Relaxed structures from a DFT study of the etch step (*Ge)(*GeH)(*Si)Si(OH) + H2O(g) → (*GeH)(*Si)Si(OH)2 + *GeH (H2O breaking the Si-Ge back bond) on Si0.5Ge0.5(100), with OH on each dimer's Si and H on its Ge, on alternate sides of the row

They can include metastable forms, forms that only their symmetry keeps from distorting, and reference structures, such as a clean host or a free molecule. Many lattices were held, and may come from another functional. Learned potentials proposed many of the starting structures, and made any amorphous part.

A slab (28 Ge, 26 H, 5 O and 28 Si atoms), relaxed in r2SCAN+rVV10 with the first 32 atoms held:
87
Lattice="11.0667 0 0 0 11.0667 0 0 0 25" pbc="T T F"
H 3.598 0.842 6.015
H 9.121 0.841 6.005
H 4.704 1.916 6.021
H 10.257 1.954 6.036
H 0.807 3.582 6.037
H 6.372 3.599 6.016
H 1.93 4.685 6.029
H 7.483 4.721 6.046
H 9.133 6.326 6.044
H 3.584 6.371 6
H 4.724 7.489 6.036
H 10.237 7.505 6.044
H 0.831 9.102 6.049
H 6.342 9.119 6.042
H 1.928 10.234 6.016
H 7.467 10.225 6.018
Ge 2.767 0 6.959
Ge 8.3 0 6.959
Si 0 2.767 6.959
Ge 5.533 2.767 6.959
Ge 2.767 5.533 6.959
Si 8.3 5.533 6.959
Si 0 8.3 6.959
Si 5.533 8.3 6.959
Si 1.383 1.383 8.343
Ge 6.917 1.383 8.343
Si 4.15 4.15 8.343
Ge 9.683 4.15 8.343
Si 1.383 6.917 8.343
Si 6.917 6.917 8.343
Ge 4.15 9.683 8.343
Ge 9.683 9.683 8.343
Si 2.723 2.809 9.673
Si 0.052 5.516 9.703
Ge 5.539 5.527 9.728
Ge 2.755 8.278 9.747
Si 8.254 8.303 9.688
Si 5.545 11.052 9.721
Ge 0.001 0.042 9.767
Ge 8.333 2.74 9.794
Ge 4.114 1.394 10.998
Ge 9.663 6.903 10.992
Si 1.368 4.13 11.128
Si 6.938 4.16 11.079
Si 1.401 9.701 11.071
Si 9.718 1.396 11.235
Ge 4.168 6.918 11.225
Ge 6.902 9.667 11.171
Ge 5.54 2.772 12.397
Si 8.282 5.544 12.374
Ge 11.049 8.325 12.382
Si 2.775 11.052 12.373
Si 0.042 2.767 12.57
Ge 2.731 5.489 12.616
Si 5.537 8.306 12.649
Ge 8.335 11.059 12.639
Si 1.454 1.295 13.816
Ge 9.652 4.235 13.862
Si 6.993 6.853 13.855
Ge 1.285 6.967 13.941
Si 9.762 9.612 13.93
Si 4.095 9.772 13.855
Ge 6.824 1.407 13.964
Ge 4.225 4.094 13.975
Ge 3.264 2.173 15.15
Si 6.099 5.074 15.118
Ge 2.239 8.891 15.098
Si 0.478 10.616 15.08
Si 4.996 0.432 15.179
Ge 7.797 3.299 15.158
Si 10.518 6.053 15.174
Ge 8.794 7.787 15.154
H 2.803 2.518 16.594
H 8.186 2.996 16.626
H 8.371 8.151 16.592
H 2.591 8.556 16.579
O 0.011 11.045 16.614
O 5.329 0.032 16.734
O 5.805 5.627 16.678
O 10.813 5.679 16.763
H 4.422 8.261 16.793
O 5.38 8.394 16.802
H 0.31 4.919 16.933
H 5.745 7.502 16.927
H 5.533 10.153 16.89
H 0.683 0.377 17.175
H 5.798 4.965 17.377

A slab (28 Ge, 26 H, 5 O and 28 Si atoms), relaxed in r2SCAN+rVV10 with the first 32 atoms held:
87
Lattice="11.0667 0 0 0 11.0667 0 0 0 25" pbc="T T F"
H 3.598 0.842 6.015
H 9.121 0.841 6.005
H 4.704 1.916 6.021
H 10.257 1.954 6.036
H 0.807 3.582 6.037
H 6.372 3.599 6.016
H 1.93 4.685 6.029
H 7.483 4.721 6.046
H 9.133 6.326 6.044
H 3.584 6.371 6
H 4.724 7.489 6.036
H 10.237 7.505 6.044
H 0.831 9.102 6.049
H 6.342 9.119 6.042
H 1.928 10.234 6.016
H 7.467 10.225 6.018
Ge 2.767 0 6.959
Ge 8.3 0 6.959
Si 0 2.767 6.959
Ge 5.533 2.767 6.959
Ge 2.767 5.533 6.959
Si 8.3 5.533 6.959
Si 0 8.3 6.959
Si 5.533 8.3 6.959
Si 1.383 1.383 8.343
Ge 6.917 1.383 8.343
Si 4.15 4.15 8.343
Ge 9.683 4.15 8.343
Si 1.383 6.917 8.343
Si 6.917 6.917 8.343
Ge 4.15 9.683 8.343
Ge 9.683 9.683 8.343
Si 2.728 2.804 9.666
Si 0.019 5.53 9.697
Ge 5.536 5.536 9.732
Ge 2.771 8.276 9.745
Si 8.255 8.297 9.7
Si 5.558 11.024 9.725
Ge 0.003 0.043 9.766
Ge 8.332 2.755 9.791
Ge 4.128 1.373 10.978
Ge 9.637 6.896 11.035
Si 1.33 4.127 11.075
Si 6.946 4.185 11.083
Si 1.419 9.702 11.057
Si 9.715 1.407 11.223
Ge 4.174 6.919 11.245
Ge 6.902 9.629 11.212
Ge 5.553 2.769 12.353
Ge 0.007 8.334 12.368
Si 2.791 11.05 12.368
Ge 2.654 5.495 12.536
Si 8.251 5.545 12.453
Ge 8.33 0.019 12.627
Si 0.054 2.77 12.552
Si 5.555 8.249 12.741
Si 1.475 1.307 13.805
Ge 4.1 4.036 13.796
Ge 9.685 4.23 13.864
Ge 1.327 7.003 13.948
Si 9.826 9.688 13.872
Si 4.112 9.784 13.864
Ge 6.835 1.459 13.959
Si 7.028 6.818 14.046
H 5.025 5.034 14.5
Ge 3.254 2.208 15.144
Si 10.532 6.109 15.126
Ge 8.877 7.915 15.107
Ge 2.281 8.916 15.14
Si 0.518 10.641 15.075
Si 4.993 0.487 15.153
Ge 7.942 3.207 15.253
Si 6.829 5.272 15.937
H 8.574 2.609 16.538
O 0.01 0.004 16.597
H 2.805 2.592 16.575
H 8.534 8.325 16.554
H 2.662 8.566 16.598
O 5.282 0.129 16.747
O 5.374 5.201 16.719
O 10.672 5.725 16.755
H 5.964 10.543 16.935
H 0.169 4.977 16.979
H 0.677 0.375 17.183
H 8.764 5.667 17.154
O 7.798 5.766 17.178
H 5.499 5.275 17.672

A slab (28 Ge, 26 H, 5 O and 28 Si atoms), relaxed in r2SCAN+rVV10 with the first 32 atoms held:
87
Lattice="11.0667 0 0 0 11.0667 0 0 0 25" pbc="T T F"
H 3.598 0.842 6.015
H 9.121 0.841 6.005
H 4.704 1.916 6.021
H 10.257 1.954 6.036
H 0.807 3.582 6.037
H 6.372 3.599 6.016
H 1.93 4.685 6.029
H 7.483 4.721 6.046
H 9.133 6.326 6.044
H 3.584 6.371 6
H 4.724 7.489 6.036
H 10.237 7.505 6.044
H 0.831 9.102 6.049
H 6.342 9.119 6.042
H 1.928 10.234 6.016
H 7.467 10.225 6.018
Ge 2.767 0 6.959
Ge 8.3 0 6.959
Si 0 2.767 6.959
Ge 5.533 2.767 6.959
Ge 2.767 5.533 6.959
Si 8.3 5.533 6.959
Si 0 8.3 6.959
Si 5.533 8.3 6.959
Si 1.383 1.383 8.343
Ge 6.917 1.383 8.343
Si 4.15 4.15 8.343
Ge 9.683 4.15 8.343
Si 1.383 6.917 8.343
Si 6.917 6.917 8.343
Ge 4.15 9.683 8.343
Ge 9.683 9.683 8.343
Si 2.72 2.811 9.674
Si 0.052 5.517 9.705
Ge 5.536 5.529 9.728
Ge 2.755 8.276 9.747
Si 8.255 8.301 9.688
Si 5.543 11.054 9.72
Ge 0.004 0.041 9.765
Ge 8.332 2.74 9.793
Ge 4.113 1.397 11
Ge 9.661 6.901 10.995
Si 1.367 4.132 11.133
Si 6.937 4.163 11.076
Si 1.4 9.697 11.07
Si 9.722 1.398 11.23
Ge 4.159 6.91 11.229
Ge 6.899 9.665 11.167
Ge 5.521 2.798 12.397
Si 8.278 5.544 12.374
Ge 11.049 8.324 12.384
Si 2.772 11.053 12.371
Si 0.04 2.77 12.572
Ge 2.732 5.479 12.633
Si 5.539 8.295 12.641
Ge 8.339 11.056 12.625
Si 1.453 1.297 13.815
Si 4.084 9.751 13.845
Ge 6.838 1.429 13.929
Ge 9.644 4.233 13.862
Si 6.978 6.837 13.853
Ge 1.285 6.97 13.947
Si 9.755 9.612 13.925
Ge 4.231 4.105 14.012
Si 5.01 0.428 15.102
Ge 8.781 7.781 15.133
Ge 2.221 8.904 15.108
Si 0.462 10.63 15.073
Ge 3.264 2.164 15.155
Ge 7.78 3.312 15.163
Si 6.093 5.094 15.189
Si 10.526 6.048 15.166
O 11.06 0.009 16.602
H 2.827 2.458 16.614
H 8.202 2.953 16.613
H 8.356 8.152 16.573
H 2.56 8.586 16.594
O 5.427 10.906 16.62
O 10.998 5.64 16.7
O 5.859 5.51 16.755
H 5.708 6.468 16.925
H 5.545 9.02 16.94
O 5.237 8.104 17.049
H 4.274 8.176 17.017
H 0.605 0.571 17.088
H 5.919 0.441 17.189
H 10.314 5.313 17.293

A slab (28 Ge, 26 H, 5 O and 28 Si atoms), relaxed in r2SCAN+rVV10 with the first 32 atoms held:
87
Lattice="11.0667 0 0 0 11.0667 0 0 0 25" pbc="T T F"
H 3.598 0.842 6.015
H 9.121 0.841 6.005
H 4.704 1.916 6.021
H 10.257 1.954 6.036
H 0.807 3.582 6.037
H 6.372 3.599 6.016
H 1.93 4.685 6.029
H 7.483 4.721 6.046
H 9.133 6.326 6.044
H 3.584 6.371 6
H 4.724 7.489 6.036
H 10.237 7.505 6.044
H 0.831 9.102 6.049
H 6.342 9.119 6.042
H 1.928 10.234 6.016
H 7.467 10.225 6.018
Ge 2.767 0 6.959
Ge 8.3 0 6.959
Si 0 2.767 6.959
Ge 5.533 2.767 6.959
Ge 2.767 5.533 6.959
Si 8.3 5.533 6.959
Si 0 8.3 6.959
Si 5.533 8.3 6.959
Si 1.383 1.383 8.343
Ge 6.917 1.383 8.343
Si 4.15 4.15 8.343
Ge 9.683 4.15 8.343
Si 1.383 6.917 8.343
Si 6.917 6.917 8.343
Ge 4.15 9.683 8.343
Ge 9.683 9.683 8.343
Si 2.72 2.809 9.675
Si 0.047 5.518 9.706
Ge 5.543 5.525 9.726
Ge 2.758 8.274 9.745
Si 8.254 8.303 9.691
Si 5.547 11.049 9.719
Ge 0.002 0.043 9.764
Ge 8.334 2.739 9.793
Ge 4.114 1.387 10.993
Ge 9.657 6.901 11.001
Si 1.358 4.128 11.13
Si 6.942 4.16 11.079
Si 1.4 9.697 11.063
Si 9.717 1.395 11.233
Ge 4.171 6.912 11.223
Ge 6.903 9.669 11.175
Ge 5.533 2.775 12.385
Si 8.274 5.544 12.388
Ge 11.049 8.331 12.378
Si 2.771 11.047 12.367
Si 0.03 2.767 12.578
Ge 2.727 5.485 12.607
Si 5.543 8.299 12.647
Ge 8.341 11.061 12.644
Si 1.437 1.279 13.81
Si 4.086 9.756 13.843
Ge 9.637 4.231 13.884
Si 6.973 6.837 13.871
Ge 1.308 6.99 13.924
Si 9.767 9.611 13.935
Ge 6.837 1.436 13.956
Ge 4.218 4.092 13.957
Si 5.008 0.42 15.122
Ge 3.262 2.153 15.108
Si 10.549 6.068 15.136
Ge 8.787 7.781 15.143
Ge 2.265 8.882 15.14
Si 0.489 10.599 15.092
Ge 7.753 3.346 15.19
Si 6.019 5.103 15.176
H 2.822 2.457 16.577
H 8.172 2.983 16.64
H 8.384 8.143 16.589
H 2.663 8.529 16.591
O 0.012 11.047 16.619
O 5.618 5.536 16.707
O 0.031 5.694 16.676
O 5.351 10.946 16.651
H 2.763 4.352 16.868
H 4.66 5.616 16.892
O 2.888 5.302 16.997
H 1.987 5.663 16.995
H 0.671 0.431 17.157
H 5.931 0.428 17.188
H 10.435 5.434 17.325

A slab (28 Ge, 26 H, 5 O and 28 Si atoms), relaxed in r2SCAN+rVV10 with the first 32 atoms held:
87
Lattice="11.0667 0 0 0 11.0667 0 0 0 25" pbc="T T F"
H 3.598 0.842 6.015
H 9.121 0.841 6.005
H 4.704 1.916 6.021
H 10.257 1.954 6.036
H 0.807 3.582 6.037
H 6.372 3.599 6.016
H 1.93 4.685 6.029
H 7.483 4.721 6.046
H 9.133 6.326 6.044
H 3.584 6.371 6
H 4.724 7.489 6.036
H 10.237 7.505 6.044
H 0.831 9.102 6.049
H 6.342 9.119 6.042
H 1.928 10.234 6.016
H 7.467 10.225 6.018
Ge 2.767 0 6.959
Ge 8.3 0 6.959
Si 0 2.767 6.959
Ge 5.533 2.767 6.959
Ge 2.767 5.533 6.959
Si 8.3 5.533 6.959
Si 0 8.3 6.959
Si 5.533 8.3 6.959
Si 1.383 1.383 8.343
Ge 6.917 1.383 8.343
Si 4.15 4.15 8.343
Ge 9.683 4.15 8.343
Si 1.383 6.917 8.343
Si 6.917 6.917 8.343
Ge 4.15 9.683 8.343
Ge 9.683 9.683 8.343
Si 2.718 2.812 9.672
Si 0.047 5.519 9.705
Ge 5.543 5.525 9.727
Ge 2.757 8.275 9.748
Si 8.254 8.302 9.689
Si 5.546 11.05 9.718
Ge 0.002 0.042 9.765
Ge 8.336 2.736 9.796
Ge 4.11 1.388 10.988
Ge 9.658 6.902 11
Si 1.36 4.13 11.13
Si 6.942 4.159 11.079
Si 1.397 9.697 11.068
Si 9.72 1.39 11.238
Ge 4.172 6.912 11.224
Ge 6.904 9.668 11.17
Ge 5.532 2.769 12.38
Si 8.283 5.537 12.386
Ge 11.049 8.325 12.386
Si 2.768 11.054 12.366
Si 0.033 2.766 12.576
Ge 2.725 5.492 12.61
Si 5.547 8.299 12.646
Ge 8.34 11.05 12.646
Si 1.446 1.29 13.815
Si 4.09 9.763 13.833
Ge 6.829 1.422 13.948
Ge 9.65 4.235 13.88
Si 6.988 6.839 13.868
Ge 1.289 6.972 13.94
Si 9.76 9.596 13.945
Ge 4.2 4.069 13.95
Si 5.001 0.421 15.127
Ge 3.256 2.159 15.15
Si 6.033 5.066 15.11
Ge 2.25 8.898 15.102
Si 0.476 10.616 15.085
Ge 7.773 3.321 15.167
Si 10.568 6.017 15.204
Ge 8.813 7.747 15.165
H 2.819 2.507 16.597
H 8.153 2.984 16.631
O 5.481 5.476 16.64
H 8.364 8.133 16.595
H 2.664 8.596 16.572
O 5.363 10.914 16.642
O 0.013 11.063 16.614
O 10.964 5.58 16.733
H 0.856 5.503 16.921
H 3.517 5.458 17.004
H 2.71 6.753 17.011
H 0.597 0.6 17.083
O 2.613 5.796 17.106
H 5.916 0.405 17.197
H 6.094 5.95 17.214

A slab (28 Ge, 26 H, 5 O and 28 Si atoms), relaxed in r2SCAN+rVV10 with the first 32 atoms held:
87
Lattice="11.0667 0 0 0 11.0667 0 0 0 25" pbc="T T F"
H 3.598 0.842 6.015
H 9.121 0.841 6.005
H 4.704 1.916 6.021
H 10.257 1.954 6.036
H 0.807 3.582 6.037
H 6.372 3.599 6.016
H 1.93 4.685 6.029
H 7.483 4.721 6.046
H 9.133 6.326 6.044
H 3.584 6.371 6
H 4.724 7.489 6.036
H 10.237 7.505 6.044
H 0.831 9.102 6.049
H 6.342 9.119 6.042
H 1.928 10.234 6.016
H 7.467 10.225 6.018
Ge 2.767 0 6.959
Ge 8.3 0 6.959
Si 0 2.767 6.959
Ge 5.533 2.767 6.959
Ge 2.767 5.533 6.959
Si 8.3 5.533 6.959
Si 0 8.3 6.959
Si 5.533 8.3 6.959
Si 1.383 1.383 8.343
Ge 6.917 1.383 8.343
Si 4.15 4.15 8.343
Ge 9.683 4.15 8.343
Si 1.383 6.917 8.343
Si 6.917 6.917 8.343
Ge 4.15 9.683 8.343
Ge 9.683 9.683 8.343
Si 2.727 2.805 9.667
Si 0.021 5.529 9.698
Ge 5.537 5.536 9.729
Ge 2.768 8.277 9.745
Si 8.256 8.296 9.7
Si 5.556 11.026 9.725
Ge 0.003 0.044 9.765
Ge 8.331 2.755 9.791
Ge 4.125 1.374 10.979
Ge 9.64 6.898 11.036
Si 1.331 4.128 11.082
Si 6.945 4.186 11.082
Si 1.415 9.702 11.058
Si 9.716 1.411 11.22
Ge 4.172 6.917 11.241
Ge 6.9 9.63 11.208
Ge 5.543 2.777 12.35
Si 8.258 5.538 12.45
Ge 0.008 8.333 12.375
Si 2.787 11.05 12.368
Ge 2.653 5.502 12.543
Ge 8.332 0.021 12.619
Si 0.051 2.771 12.559
Si 5.547 8.252 12.733
Si 1.479 1.311 13.808
Ge 4.09 4.032 13.804
Ge 6.826 1.457 13.938
Ge 9.689 4.234 13.876
Si 9.827 9.702 13.873
Si 4.095 9.771 13.862
Si 7.032 6.83 14.023
Ge 1.319 7 13.954
H 5.041 5.02 14.499
Si 5.009 0.451 15.129
Ge 8.903 7.897 15.073
Ge 2.269 8.91 15.15
Si 0.518 10.651 15.079
Ge 3.268 2.19 15.151
Ge 7.932 3.202 15.24
Si 10.561 6.084 15.163
Si 6.801 5.263 15.874
H 8.519 8.308 16.529
O 0.009 0.027 16.596
H 2.82 2.568 16.583
H 8.523 2.619 16.553
H 2.659 8.564 16.603
O 5.391 10.971 16.65
O 5.378 5.213 16.718
O 10.911 5.671 16.725
O 7.934 5.694 17.041
H 0.605 0.591 17.099
H 5.969 0.466 17.174
H 10.115 5.399 17.204
H 7.987 6.639 17.243
H 5.514 5.276 17.669
